Relaxed structures: amorphous Al53B39La8 oxynitride with 45% N

A learned potential made each cell by melting and quenching, and DFT then relaxed it at 0 K.

A cell of the glass, with its volume free (Al24B17La4N25O30), relaxed in r2SCAN+rVV10:
100
Lattice="10.2374 0 0 0 10.2374 0 0 0 10.2374" pbc="T T T"
O 0.741 0.598 0.086
O 9.82 8.065 0.196
O 3.311 2.016 0.452
O 4.733 7.382 0.535
N 7.113 3.21 0.597
Al 3.816 8.926 0.577
O 9.19 1.98 0.733
Al 1.269 5.084 0.657
Al 6.401 6.569 0.725
B 9.907 0.853 0.894
Al 3.879 5.806 0.878
O 7.435 7.967 0.986
O 2.138 8.717 1.071
O 7.117 0.858 1.359
B 7.916 2.112 1.441
B 5.942 3.671 1.403
N 5.5 5.047 1.434
O 1.436 3.571 1.645
N 2.352 5.965 1.925
Al 8.976 8.495 1.881
N 4.507 10.08 1.89
O 9.7 10.217 1.96
La 2.279 1.463 2.415
O 5.389 2.792 2.351
Al 5.817 1.034 2.542
Al 1.933 7.651 2.505
O 9.276 5.166 2.687
O 8.114 2.494 2.817
O 0.184 7.736 2.802
Al 1.82 4.615 3.13
B 4.024 9.567 3.149
N 3.385 8.301 3.409
B 6.83 8.048 3.529
N 7.986 8.676 3.464
Al 8.785 3.83 3.698
N 5.719 7.303 3.666
O 2.883 3.365 3.846
Al 9.97 6.335 3.772
La 5.391 4.775 4.079
B 4.32 7.436 4.067
O 4.045 0.275 4.179
O 6.536 0.772 4.152
La 9.097 0.416 4.416
O 10.198 2.927 4.414
N 1.188 5.569 4.52
O 1.209 10.145 4.816
N 7.633 4.68 4.995
B 2.969 3.236 5.249
N 3.916 6.587 5.178
O 8.974 6.706 5.195
B 6.521 1.427 5.332
B 7.803 6.001 5.541
O 7.645 2.059 5.741
B 0.437 3.313 5.675
O 4.202 3.515 5.745
Al 2.159 6.432 5.743
B 1.78 9.369 5.759
O 1.167 8.022 5.924
Al 4.52 10.092 5.893
N 1.83 2.951 6.072
O 5.424 1.385 6.173
N 6.936 6.726 6.513
Al 4.964 7.198 6.54
Al 9.727 7.705 6.462
B 7.074 8.303 6.525
N 5.766 8.873 6.535
Al 7.892 3.591 6.636
N 8.405 8.997 6.564
N 9.772 3.799 6.703
N 2.927 9.615 6.656
O 9.677 0.809 7.098
O 6.236 4.106 7.234
Al 5.036 2.787 7.265
O 2.113 5.681 7.45
B 2.113 2.753 7.485
B 8.838 10.037 7.52
O 9.802 6.617 7.805
Al 9.763 2.325 8.038
Al 0.45 4.915 8.011
N 4.507 6.216 8.041
N 3.415 2.481 8.058
Al 6.279 5.673 8.056
B 2.836 9.347 8.093
B 3.237 5.67 8.382
N 1.132 3.05 8.547
O 1.659 8.772 8.535
N 8.131 2.989 8.59
O 8.505 9.955 8.829
N 5.848 1.831 8.956
N 3.877 9.717 9.121
Al 4.128 1.286 9.287
B 6.962 2.571 9.385
N 7.411 5.92 9.497
Al 9.147 6.74 9.465
Al 2.587 3.208 9.638
N 2.902 5.046 9.708
La 6.545 9.691 9.731
Al 8.391 4.294 9.937
N 10.037 5.146 9.854
Al 0.945 9.104 10.052

A cell of the glass, with its volume free (Al23B18La3N24O30), relaxed in r2SCAN+rVV10:
98
Lattice="10.2568 0 0 0 10.2568 0 0 0 10.2568" pbc="T T T"
B 4.062 8.994 0.057
Al 1.536 9.188 0.201
Al 2.106 2.161 0.373
La 1.119 5.326 0.366
O 2.965 3.888 0.521
Al 7.612 6.911 0.536
O 7.355 8.6 0.871
O 0.137 8.655 1.037
B 4.003 3.187 1.233
N 3.1 9.035 1.206
O 3.56 1.854 1.428
Al 5.674 5.381 1.505
Al 9.416 1.862 1.579
N 5.222 3.67 1.657
O 6.557 0.809 1.755
N 0.914 2.459 1.874
B 8.51 4.56 1.928
N 8.247 3.189 1.998
N 7.449 5.609 2.045
O 9.794 5.205 2.062
B 9.781 9.124 2.127
Al 3.239 7.54 2.283
Al 7.353 9.6 2.324
N 9.187 0.178 2.434
Al 6.496 2.516 2.357
N 1.833 6.367 2.388
O 4.742 6.538 2.484
B 1.483 3.023 2.953
La 3.456 0.444 3.281
Al 0.098 6.509 3.261
N 9.688 8.244 3.303
O 5.22 1.922 3.748
B 8.394 7.655 3.8
N 7.157 8.352 3.752
N 2.199 3.597 3.921
Al 7.423 5.139 3.915
Al 2.327 5.431 3.859
O 3.567 8.153 3.981
O 6.888 3.417 4.119
Al 9.748 10.049 4.238
Al 4.921 6.741 4.293
N 8.776 6.301 4.393
O 1.177 0.241 4.604
B 5.73 2.849 4.598
O 3.724 5.453 4.867
O 1.147 6.409 4.898
O 6.215 5.746 4.98
Al 3.372 3.761 5.547
Al 6.877 8.704 5.581
N 8.632 10.103 5.693
O 5.093 3.21 5.758
O 5.239 7.747 5.818
Al 3.651 8.508 5.789
N 3.653 0.049 5.924
N 6.203 0.096 5.899
B 1.213 7.33 5.946
B 7.496 0.709 6.14
Al 1.924 0.746 6.16
Al 9.064 6.558 6.17
O 2.338 2.459 6.296
O 10.251 7.951 6.295
B 4.943 0.494 6.497
N 2.357 7.623 6.717
Al 6.139 6.126 6.76
O 7.613 1.863 6.868
N 7.577 7.404 6.94
Al 9.709 9.587 7.108
O 3.177 4.45 7.317
O 9.735 5.449 7.331
Al 6.173 2.812 7.397
O 6.767 4.569 7.452
N 0.755 0.5 7.575
N 5.029 1.335 7.67
Al 2.302 3.024 7.943
B 3.505 5.654 7.939
N 4.742 6.269 8.004
B 2.099 7.469 8.144
B 8.237 7.762 8.218
O 8.582 9.101 8.408
B 9.169 5.485 8.579
O 2.418 6.187 8.679
B 4.176 0.975 8.77
B 0.837 1.164 8.805
N 0.803 2.737 9.001
O 1.493 8.274 9
O 3.164 1.929 9.058
O 6.436 2.823 9.236
Al 7.068 4.434 9.236
N 8.646 6.719 9.176
B 5.124 6.678 9.342
B 9.639 2.988 9.388
N 8.999 4.282 9.405
La 6.893 0.523 9.475
N 4.487 10.039 9.475
O 1.235 0.612 10.05
O 9.085 1.856 10.022
N 6.151 5.928 10.044
O 4.491 7.666 10.071

A cell of the glass, with its volume free (Al24B17La4N25O30), relaxed in r2SCAN+rVV10:
100
Lattice="10.4221 0 0 0 10.4221 0 0 0 10.4221" pbc="T T T"
N 9.125 7.229 0.012
Al 9.993 8.811 0.047
B 0.572 2.314 0.148
Al 3.19 1.002 0.192
N 4.65 2.249 0.301
Al 5.274 4.051 0.287
La 5.446 9.018 0.64
B 0.91 4.76 0.789
N 6.844 7.087 0.981
N 6.832 3.214 1.082
N 1.031 3.368 1.095
O 9.421 10.162 1.101
B 5.713 2.232 1.31
Al 1.979 7.689 1.404
O 1.71 5.784 1.51
O 3.705 7.371 1.516
O 4.555 4.559 1.817
N 3.363 0.245 1.904
Al 3.413 5.779 2.179
B 7.268 7.036 2.234
O 6.835 9.578 2.501
Al 9.565 0.51 2.646
B 3.914 1.408 2.586
N 5.355 1.756 2.654
N 1.633 8.861 2.727
Al 1.377 2.856 2.839
Al 7.577 3.399 2.783
B 2.604 9.902 2.887
O 8.149 1.623 2.975
O 3.131 2.492 3.038
O 9.064 4.279 2.976
Al 6.656 0.675 3.329
O 0.425 1.462 3.296
Al 4.484 3.758 3.481
N 7.602 7.119 3.522
O 9.454 9.485 3.741
O 3.246 5.155 3.825
O 0.81 4.202 3.903
B 9.854 3.987 4.031
Al 7.739 8.902 3.954
N 6.397 4.215 4.062
Al 0.594 8.62 4.194
O 2.997 10.364 4.182
Al 6.999 5.944 4.782
O 0.349 6.969 4.824
Al 1.829 5.653 4.949
N 7.184 10.399 4.926
O 4.729 2.887 5.107
O 9.337 3.348 5.172
B 2.185 0.195 5.262
B 5.98 3.538 5.28
O 1.033 9.876 5.436
B 4.204 6.932 5.543
N 5.501 6.683 5.552
La 9.434 0.879 5.708
N 2.878 7.111 5.699
O 2.559 1.22 6.093
B 6.513 0.032 6.18
O 5.16 0.068 6.233
Al 4.277 1.528 6.219
N 8.257 5.885 6.219
O 1.634 4.608 6.331
Al 9.681 7.059 6.292
O 8.832 8.614 6.39
N 6.641 3.541 6.533
Al 8.427 4.125 6.489
O 7.306 0.165 7.333
Al 2.426 7.633 7.406
N 0.234 1.712 7.623
O 0.51 7.227 7.588
B 5.949 3 7.674
N 4.677 2.363 7.771
La 6.258 6.467 7.833
La 2.2 3.375 7.857
O 8.992 3.465 8.001
Al 8.233 9.186 7.974
O 4.094 8.249 8.073
O 2.161 9.476 8.092
B 9.778 2.435 8.444
B 3.558 9.436 8.516
Al 0.858 0.255 8.611
N 2.52 6.16 8.713
O 6.629 2.899 8.908
N 9.622 9.858 8.995
N 7.165 8.169 9.139
Al 5.474 1.344 9.234
B 3.671 5.743 9.19
Al 0.849 6.65 9.226
N 4.85 5.205 9.414
N 4.136 10.386 9.393
O 8.081 5.167 9.836
Al 7.999 3.431 9.918
N 9.535 2.278 9.974
O 6.9 0.557 10.125
Al 8.649 0.588 10.124
N 1.48 1.333 10.06
N 0.139 5.219 10.091
B 9.242 5.822 10.196
B 7.689 7.484 10.276
O 1.191 8.098 10.334

A cell of the glass, with its volume free (Al24B18La3N25O30), relaxed in r2SCAN+rVV10:
100
Lattice="10.2317 0 0 0 10.2317 0 0 0 10.2317" pbc="T T T"
B 5.166 0.21 0.004
Al 6.898 2.687 0.015
N 2.776 5.059 0.048
O 8.622 8.931 0.152
Al 4.258 8.019 0.296
O 8.334 1.686 0.471
N 7.588 4.424 0.682
La 3.184 2.453 0.922
B 8.93 4.851 0.992
N 5.246 9.367 0.965
N 10.043 3.857 1.145
B 2.503 5.887 1.122
O 5.596 2.808 1.289
O 9.198 6.154 1.302
O 3.001 7.241 1.34
Al 9.29 9.096 1.844
O 2.048 0.01 1.882
O 9.964 0.493 1.907
Al 9.368 2.209 1.862
Al 6.654 3.886 2.235
O 1.585 5.736 2.163
Al 6.034 9.048 2.587
B 0.945 0.702 2.727
Al 1.039 4.058 2.734
N 0.28 7.994 2.824
B 3.095 10.115 2.771
N 1.131 2.206 2.894
Al 9.589 6.35 2.991
Al 2.139 7.427 2.996
N 7.89 9.189 3.047
N 3.743 1.097 3.077
N 8.098 3.021 3.113
O 3.003 3.913 3.08
N 5.706 5.15 3.104
O 3.309 8.9 3.446
B 6.446 6.276 3.547
N 6.038 0.339 3.648
B 7.448 0.175 3.76
B 4.971 1.234 3.77
Al 4.045 5.167 3.817
N 5.859 7.623 3.835
O 10.164 4.886 3.91
N 7.9 6.168 3.88
B 0.135 8.847 4.03
Al 2.723 2.4 4.073
N 0.785 10.124 4.052
B 7.924 2.351 4.34
O 8.278 0.999 4.516
N 2.98 6.582 4.483
Al 7.797 7.907 4.546
O 4.806 2.301 4.68
Al 8.56 4.629 4.777
Al 4.266 7.929 4.788
N 9.6 8.304 5.106
B 1.144 0.319 5.341
N 7.526 3.091 5.546
O 4.579 4.886 5.524
N 2.104 1.375 5.57
Al 5.669 3.535 5.569
O 2.323 3.679 5.595
B 1.54 2.627 6.103
Al 2.855 5.494 6.125
O 7.292 7.77 6.283
B 10.067 8.741 6.36
O 8.866 5.268 6.512
O 0.648 9.871 6.463
N 4.499 8.635 6.614
O 6.51 0.477 6.739
N 0.401 2.683 6.927
La 4.063 0.901 6.976
Al 7.753 1.733 7.003
O 1.251 5.606 6.967
Al 6.327 8.997 7.068
O 5.202 2.907 7.165
Al 0.021 4.414 7.296
Al 8.435 6.821 7.269
O 9.806 8.001 7.502
N 3.515 6.462 7.677
B 3.796 7.87 7.709
O 8.927 0.868 8.165
B 5.991 3.454 8.151
Al 0.444 1.379 8.269
O 7.246 2.85 8.36
O 1.729 0.2 8.655
O 7.137 9.044 8.688
La 1.267 6.852 8.88
N 5.592 4.448 8.99
N 7.953 6.764 9.032
N 3.273 8.524 8.983
O 10.179 4.585 9.058
Al 4.161 5.522 9.151
B 2.896 9.956 9.184
B 7.898 8.112 9.396
Al 7.957 0.303 9.597
N 3.922 0.648 9.589
O 0.887 2.436 9.693
O 6.271 0.934 9.779
Al 6.736 5.656 9.832
B 0.271 3.626 10.01
O 5.251 6.653 10.117

A cell of the glass, with its volume free (Al23B17La4N24O30), relaxed in r2SCAN+rVV10:
98
Lattice="10.3117 0 0 0 10.3117 0 0 0 10.3117" pbc="T T T"
Al 4.279 1.558 0.026
O 4.377 6.425 0.116
N 8.205 4.428 0.158
La 1.645 6.286 0.326
Al 7.852 6.287 0.276
O 2.912 0.498 0.445
Al 6.507 3.51 0.379
O 0.251 4.341 0.449
O 5.676 8.47 0.479
N 9.47 7.371 0.575
N 5.976 1.786 0.66
B 9.33 4.397 1.097
Al 1.538 9.995 1.222
Al 7.344 0.813 1.284
O 2.242 8.355 1.569
Al 4.601 5.735 1.743
B 8.944 7.43 1.949
O 2.92 5.328 2.039
N 7.536 6.869 2.007
N 5.909 4.445 2.074
N 9.182 4.629 2.449
O 6.805 9.855 2.422
O 8.367 1.604 2.503
Al 6.308 8.178 2.481
O 4.765 7.302 2.636
N 0.871 0.497 2.681
Al 7.486 5.19 2.819
Al 3.273 8.233 2.947
O 9.529 7.822 3.071
Al 9.957 1.717 3.23
O 4.45 1.772 3.217
B 10.23 4.514 3.397
B 4.077 0.619 3.521
Al 5.138 3.421 3.48
O 0.76 5.616 3.689
Al 2.554 5.251 3.754
N 3.865 9.679 3.945
B 0.555 10.099 3.877
N 0.157 3.289 4.068
O 2.657 7.062 4.126
Al 0.37 7.404 4.292
O 1.176 8.977 4.329
O 6.634 8.263 4.424
La 7.323 0.453 4.495
N 3.949 4.354 4.451
O 6.494 2.966 4.62
O 7.753 5.004 4.586
N 9.772 0.456 4.716
B 7.154 3.961 5.301
B 3.965 9.506 5.428
B 0.145 3.369 5.497
B 2.869 7.204 5.494
B 7.131 7.967 5.641
O 4.586 0.276 6.041
N 10.018 7.151 5.997
B 10.198 0.857 6.065
O 10.203 4.604 6.115
Al 8.749 5.694 6.084
N 3.476 8.349 6.132
Al 3.88 4.716 6.202
N 0.266 2.224 6.321
N 2.523 6.03 6.256
O 7.226 6.749 6.295
O 7.688 9.066 6.368
N 7.331 4.15 6.719
Al 9.47 8.71 6.861
Al 4.761 1.586 7.192
Al 0.878 5.975 7.186
N 10.185 0.02 7.26
O 6.532 1.853 7.254
O 4.817 5.886 7.265
N 3.97 3.281 7.377
B 6.772 3.164 7.636
Al 3.546 7.098 7.618
B 0.369 2.148 7.771
Al 6.454 5.572 7.759
O 9.351 5.779 8.161
O 1.668 1.8 8.258
O 1.245 4.585 8.422
O 1.908 7.228 8.435
La 2.289 9.809 8.483
Al 2.468 3.312 8.586
B 8.561 6.934 8.557
N 9.199 8.209 8.612
O 4.466 0.711 8.685
N 9.646 2.369 8.723
B 4.649 3.568 8.744
N 6.084 3.84 8.793
O 4.402 8.157 8.83
La 6.554 9.498 8.753
N 7.197 6.755 8.954
Al 9.72 4.13 9.148
Al 9.602 0.57 9.151
N 3.783 3.338 9.855
B 9.821 8.453 9.915
O 8.11 0.217 10.072
B 4.825 7.675 10.083
N 0.389 9.619 10.09

A cell of the glass, with its volume free (Al24B17La3N24O30), relaxed in r2SCAN+rVV10:
98
Lattice="10.2751 0 0 0 10.2751 0 0 0 10.2751" pbc="T T T"
N 8.808 5.478 0.03
Al 8.096 1.542 0.115
B 2.792 1.125 0.462
N 6.612 2.504 0.5
Al 9.92 7.053 0.468
B 4.302 4.771 0.626
Al 7.083 6.273 0.642
N 8.153 8.175 0.577
O 4.106 1.093 0.773
Al 9.465 3.978 0.791
N 3.22 5.787 0.886
N 5.678 7.827 0.886
N 5.743 4.852 1.204
B 6.718 3.65 1.255
B 6.905 8.505 1.331
N 1.755 0.762 1.407
O 0.72 3.568 1.605
Al 3.944 7.416 1.657
B 1.663 9.582 1.67
N 8.864 1.126 1.818
N 0.398 8.982 1.777
Al 1.695 5.119 2.043
N 0.408 6.411 2.033
Al 0.383 1.766 2.105
N 8.019 3.644 2.122
Al 8.88 9.475 2.098
N 2.848 8.791 2.204
O 7.032 9.3 2.413
B 8.179 2.13 2.724
B 0.318 7.727 2.67
N 7.484 6.017 2.863
Al 5.696 5.512 3.004
B 8.23 4.799 3.059
O 4.619 6.864 3.244
O 9.27 8.162 3.365
N 2.55 4.482 3.544
B 2.296 8.781 3.529
O 0.589 1.653 3.843
La 3.131 1.891 3.754
O 1.266 7.931 3.941
O 5.512 4.098 4.009
N 7.944 1.886 4.051
O 9.148 4.604 4.069
O 5.127 0.987 4.185
Al 8.085 7.121 4.217
La 5.231 8.984 4.364
O 2.674 9.727 4.435
B 2.947 4.994 4.653
Al 9.48 1.355 4.915
Al 6.525 1.562 5.118
B 9.791 5.285 5.097
B 6.072 4.171 5.268
O 9.535 6.649 5.277
Al 0.047 8.345 5.262
N 7.185 8.253 5.259
N 9.269 9.844 5.535
O 6.632 5.37 5.682
B 7.816 9.449 5.662
O 0.275 4.596 5.949
O 3.37 5.25 5.863
O 2.513 1.51 6.091
N 5.983 2.999 6.091
Al 2.458 10.038 6.181
N 7.052 0.242 6.365
O 9.335 2.027 6.595
O 1.24 8.758 6.629
O 4.013 9.43 6.637
B 3.606 5.996 7.042
O 4.734 6.803 7.047
Al 9.787 3.631 7.183
Al 8.914 0.354 7.369
Al 6.276 5.732 7.366
B 5.712 3.046 7.478
La 3.042 3.149 7.683
O 8.521 4.574 7.94
Al 4.494 8.393 7.877
O 8.91 8.734 7.932
Al 6.271 0.407 8.01
O 5.402 4.325 7.979
O 2.816 5.762 8.079
O 0.861 3.245 8.213
N 5.251 1.903 8.257
Al 0.39 8.735 8.263
O 0.238 0.281 8.396
N 7.168 6.418 8.815
N 5.955 9.022 8.84
O 7.853 0.709 8.878
B 8.265 5.447 8.949
Al 7.64 8.217 8.984
Al 0.647 1.791 9.158
N 0.821 7.437 9.414
O 2.369 1.584 9.498
N 3.787 8.065 9.526
Al 2.493 6.757 9.589
B 5.127 8.36 9.908
O 9.524 2.529 10.006
Al 5.008 2.235 10.052
O 3.957 3.666 10.207
